Relaxed structures from a DFT study of SiH2Cl adsorbed on Rh(111)

They can include metastable forms and reference structures, such as a clean host or a free molecule. Learned potentials proposed many of the starting structures, and made any amorphous part.

A slab (ClH2Rh64Si), relaxed in rev-vdW-DF2 with the first 32 atoms held:
68
Lattice="10.7803 0 0 -5.3901 9.336 0 0 0 22.5" pbc="T T F"
Rh 0 1.556 6
Rh 2.695 1.556 6
Rh 5.39 1.556 6
Rh 8.085 1.556 6
Rh -1.347 3.89 6
Rh 1.347 3.89 6
Rh 4.043 3.89 6
Rh 6.738 3.89 6
Rh -2.695 6.224 6
Rh 0 6.224 6
Rh 2.695 6.224 6
Rh 5.39 6.224 6
Rh -4.043 8.558 6
Rh -1.348 8.558 6
Rh 1.348 8.558 6
Rh 4.043 8.558 6
Rh 1.347 0.778 8.2
Rh 4.043 0.778 8.2
Rh 6.738 0.778 8.2
Rh 9.433 0.778 8.2
Rh 0 3.112 8.2
Rh 2.695 3.112 8.2
Rh 5.39 3.112 8.2
Rh 8.085 3.112 8.2
Rh -1.347 5.446 8.2
Rh 1.347 5.446 8.2
Rh 4.043 5.446 8.2
Rh 6.738 5.446 8.2
Rh -2.695 7.78 8.2
Rh 0 7.78 8.2
Rh 2.695 7.78 8.2
Rh 5.39 7.78 8.2
Rh -1.352 2.346 10.366
Rh 1.347 2.339 10.366
Rh 4.037 2.333 10.371
Rh 6.728 2.336 10.363
Rh -2.689 4.675 10.367
Rh -0.008 4.678 10.374
Rh 2.687 4.673 10.368
Rh 5.385 4.671 10.364
Rh -4.038 7.01 10.365
Rh -1.35 7.007 10.387
Rh 1.334 7.006 10.372
Rh 4.034 7.003 10.365
Rh -5.386 9.334 10.366
Rh -2.695 9.332 10.374
Rh -0.006 9.328 10.374
Rh 2.682 9.335 10.366
Rh -0.017 1.559 12.526
Rh 8.079 1.559 12.524
Rh -1.37 3.865 12.536
Rh 4.047 3.902 12.532
Rh 6.723 3.888 12.529
Rh 5.369 6.226 12.529
Rh -4.091 8.569 12.537
Rh 1.372 8.581 12.535
Rh 4.031 8.566 12.527
Rh 2.654 1.586 12.557
Rh 5.411 1.581 12.557
Rh 1.347 3.861 12.553
Rh -2.779 6.19 12.591
Rh 0.03 6.203 12.632
Rh 2.721 6.239 12.557
Rh -1.362 8.607 12.626
H 4.022 0.808 13.579
H 1.342 5.446 13.59
Si -1.404 6.981 14.24
Cl -1.424 6.975 16.287

A slab (ClH2Rh64Si), relaxed in rev-vdW-DF2 with the first 32 atoms held:
68
Lattice="10.7803 0 0 -5.3901 9.336 0 0 0 22.5" pbc="T T F"
Rh 0 1.556 6
Rh 2.695 1.556 6
Rh 5.39 1.556 6
Rh 8.085 1.556 6
Rh -1.347 3.89 6
Rh 1.347 3.89 6
Rh 4.043 3.89 6
Rh 6.738 3.89 6
Rh -2.695 6.224 6
Rh 0 6.224 6
Rh 2.695 6.224 6
Rh 5.39 6.224 6
Rh -4.043 8.558 6
Rh -1.348 8.558 6
Rh 1.348 8.558 6
Rh 4.043 8.558 6
Rh 1.347 0.778 8.2
Rh 4.043 0.778 8.2
Rh 6.738 0.778 8.2
Rh 9.433 0.778 8.2
Rh 0 3.112 8.2
Rh 2.695 3.112 8.2
Rh 5.39 3.112 8.2
Rh 8.085 3.112 8.2
Rh -1.347 5.446 8.2
Rh 1.347 5.446 8.2
Rh 4.043 5.446 8.2
Rh 6.738 5.446 8.2
Rh -2.695 7.78 8.2
Rh 0 7.78 8.2
Rh 2.695 7.78 8.2
Rh 5.39 7.78 8.2
Rh 2.693 0 10.368
Rh 8.075 0.001 10.368
Rh 10.771 0.006 10.365
Rh -1.352 2.35 10.386
Rh 1.337 2.342 10.367
Rh 4.036 2.336 10.364
Rh 6.734 2.339 10.363
Rh -2.689 4.669 10.383
Rh -0.01 4.669 10.38
Rh 2.682 4.673 10.364
Rh 5.388 4.671 10.364
Rh -4.041 7.001 10.364
Rh -1.352 7 10.367
Rh 1.34 7.003 10.363
Rh 4.031 7.004 10.367
Rh -0.007 9.333 10.366
Rh 0 1.543 12.528
Rh 8.068 1.548 12.524
Rh 2.688 1.56 12.531
Rh 5.379 1.561 12.529
Rh 1.362 3.887 12.531
Rh 4.034 3.896 12.526
Rh 6.706 3.892 12.527
Rh 2.69 6.23 12.533
Rh 5.377 6.23 12.529
Rh -2.729 6.251 12.532
Rh -4.057 8.565 12.529
Rh -1.362 8.573 12.537
Rh 1.339 8.563 12.535
Rh 4.033 8.561 12.532
Rh -1.362 3.882 12.617
Rh -0.007 6.236 12.594
Si -0.336 5.981 14.833
Cl -1.326 4.013 15.059
H -1.311 6.845 15.569
H 0.857 5.778 15.714

A slab (ClH2Rh64Si), relaxed in rev-vdW-DF2 with the first 32 atoms held:
68
Lattice="10.7803 0 0 -5.3901 9.336 0 0 0 22.5" pbc="T T F"
Rh 0 1.556 6
Rh 2.695 1.556 6
Rh 5.39 1.556 6
Rh 8.085 1.556 6
Rh -1.347 3.89 6
Rh 1.347 3.89 6
Rh 4.043 3.89 6
Rh 6.738 3.89 6
Rh -2.695 6.224 6
Rh 0 6.224 6
Rh 2.695 6.224 6
Rh 5.39 6.224 6
Rh -4.043 8.558 6
Rh -1.348 8.558 6
Rh 1.348 8.558 6
Rh 4.043 8.558 6
Rh 1.347 0.778 8.2
Rh 4.043 0.778 8.2
Rh 6.738 0.778 8.2
Rh 9.433 0.778 8.2
Rh 0 3.112 8.2
Rh 2.695 3.112 8.2
Rh 5.39 3.112 8.2
Rh 8.085 3.112 8.2
Rh -1.347 5.446 8.2
Rh 1.347 5.446 8.2
Rh 4.043 5.446 8.2
Rh 6.738 5.446 8.2
Rh -2.695 7.78 8.2
Rh 0 7.78 8.2
Rh 2.695 7.78 8.2
Rh 5.39 7.78 8.2
Rh -0.001 0.011 10.364
Rh 2.689 0.001 10.353
Rh 5.381 0.01 10.364
Rh 8.078 0.004 10.361
Rh -1.345 2.338 10.366
Rh 1.35 2.344 10.378
Rh 4.031 2.343 10.377
Rh 6.725 2.338 10.365
Rh -0.008 4.672 10.363
Rh 2.69 4.659 10.382
Rh 5.386 4.672 10.366
Rh 8.081 4.67 10.366
Rh -1.351 7.002 10.366
Rh 1.348 6.996 10.366
Rh 4.033 6.996 10.365
Rh 6.732 7.003 10.368
Rh -0.031 1.539 12.536
Rh 5.404 1.536 12.54
Rh 8.077 1.561 12.526
Rh -2.706 6.247 12.524
Rh 2.683 6.272 12.533
Rh -4.054 8.565 12.525
Rh -1.353 8.56 12.524
Rh 1.339 8.566 12.524
Rh 4.038 8.563 12.523
Rh 2.691 1.505 12.602
Rh -1.386 3.891 12.557
Rh 4.059 3.907 12.646
Rh 6.76 3.882 12.561
Rh -0.019 6.262 12.559
Rh 5.381 6.26 12.559
Rh 1.311 3.913 12.657
H 0 4.669 13.591
H 5.409 4.67 13.575
Si 2.684 3.065 14.284
Cl 2.687 3.056 16.329

A slab (ClH2Rh64Si), relaxed in rev-vdW-DF2 with the first 32 atoms held:
68
Lattice="10.7803 0 0 -5.3901 9.336 0 0 0 22.5" pbc="T T F"
Rh 0 1.556 6
Rh 2.695 1.556 6
Rh 5.39 1.556 6
Rh 8.085 1.556 6
Rh -1.347 3.89 6
Rh 1.347 3.89 6
Rh 4.043 3.89 6
Rh 6.738 3.89 6
Rh -2.695 6.224 6
Rh 0 6.224 6
Rh 2.695 6.224 6
Rh 5.39 6.224 6
Rh -4.043 8.558 6
Rh -1.348 8.558 6
Rh 1.348 8.558 6
Rh 4.043 8.558 6
Rh 1.347 0.778 8.2
Rh 4.043 0.778 8.2
Rh 6.738 0.778 8.2
Rh 9.433 0.778 8.2
Rh 0 3.112 8.2
Rh 2.695 3.112 8.2
Rh 5.39 3.112 8.2
Rh 8.085 3.112 8.2
Rh -1.347 5.446 8.2
Rh 1.347 5.446 8.2
Rh 4.043 5.446 8.2
Rh 6.738 5.446 8.2
Rh -2.695 7.78 8.2
Rh 0 7.78 8.2
Rh 2.695 7.78 8.2
Rh 5.39 7.78 8.2
Rh -0.005 9.333 10.35
Rh 2.698 0.013 10.371
Rh 8.078 0.007 10.362
Rh 10.776 0.004 10.363
Rh 1.355 2.339 10.368
Rh 4.045 2.348 10.38
Rh 6.726 2.344 10.38
Rh 9.423 2.338 10.365
Rh -0.001 4.67 10.365
Rh 2.689 4.674 10.36
Rh 5.386 4.665 10.391
Rh 8.068 4.665 10.384
Rh -1.352 7.008 10.366
Rh 1.347 7.003 10.365
Rh 4.041 6.998 10.369
Rh 6.729 7.002 10.363
Rh 8.099 1.546 12.53
Rh 0.001 1.562 12.527
Rh -1.339 3.895 12.525
Rh 1.319 3.894 12.53
Rh -2.696 6.238 12.522
Rh -0.011 6.23 12.529
Rh -4.045 8.569 12.527
Rh -1.351 8.555 12.529
Rh 1.342 8.562 12.528
Rh 4.037 8.581 12.527
Rh 5.402 1.511 12.576
Rh 2.671 1.551 12.56
Rh 4.005 3.904 12.633
Rh 6.773 3.899 12.62
Rh 2.656 6.253 12.555
Rh 5.401 6.274 12.55
H 3.992 5.446 13.564
Si 4.782 2.699 14.417
Cl 6.582 3.762 15.125
H 4.17 2.345 15.736

A slab (ClH2Rh64Si), relaxed in rev-vdW-DF2 with the first 32 atoms held:
68
Lattice="10.7803 0 0 -5.3901 9.336 0 0 0 22.5" pbc="T T F"
Rh 0 1.556 6
Rh 2.695 1.556 6
Rh 5.39 1.556 6
Rh 8.085 1.556 6
Rh -1.347 3.89 6
Rh 1.347 3.89 6
Rh 4.043 3.89 6
Rh 6.738 3.89 6
Rh -2.695 6.224 6
Rh 0 6.224 6
Rh 2.695 6.224 6
Rh 5.39 6.224 6
Rh -4.043 8.558 6
Rh -1.348 8.558 6
Rh 1.348 8.558 6
Rh 4.043 8.558 6
Rh 1.347 0.778 8.2
Rh 4.043 0.778 8.2
Rh 6.738 0.778 8.2
Rh 9.433 0.778 8.2
Rh 0 3.112 8.2
Rh 2.695 3.112 8.2
Rh 5.39 3.112 8.2
Rh 8.085 3.112 8.2
Rh -1.347 5.446 8.2
Rh 1.347 5.446 8.2
Rh 4.043 5.446 8.2
Rh 6.738 5.446 8.2
Rh -2.695 7.78 8.2
Rh 0 7.78 8.2
Rh 2.695 7.78 8.2
Rh 5.39 7.78 8.2
Rh 2.688 0.004 10.359
Rh 5.39 0.005 10.37
Rh 8.083 0.004 10.367
Rh 10.767 0.019 10.383
Rh 1.327 2.335 10.382
Rh 4.041 2.333 10.363
Rh 6.738 2.337 10.372
Rh 9.419 2.337 10.39
Rh -0.001 4.666 10.359
Rh 2.686 4.668 10.364
Rh 5.395 4.665 10.365
Rh 8.079 4.662 10.365
Rh -1.351 7.003 10.364
Rh 1.343 7.007 10.367
Rh 4.037 7.011 10.364
Rh 6.734 7.006 10.364
Rh 2.701 1.56 12.522
Rh 1.356 3.911 12.523
Rh 4.038 3.898 12.527
Rh 6.715 3.919 12.547
Rh -2.707 6.239 12.53
Rh -0.007 6.234 12.528
Rh 2.693 6.225 12.527
Rh 5.383 6.226 12.528
Rh -4.045 8.547 12.523
Rh 4.041 8.534 12.525
Rh -1.369 8.555 12.529
Rh 0.03 1.541 12.627
Rh 8.058 1.541 12.631
Rh 5.34 1.572 12.559
Rh -1.341 3.955 12.591
Rh 1.337 8.528 12.554
H 6.725 0.777 13.568
Si 8.926 2.684 14.412
Cl -0.06 1.626 15.126
H 8.306 3.019 15.732
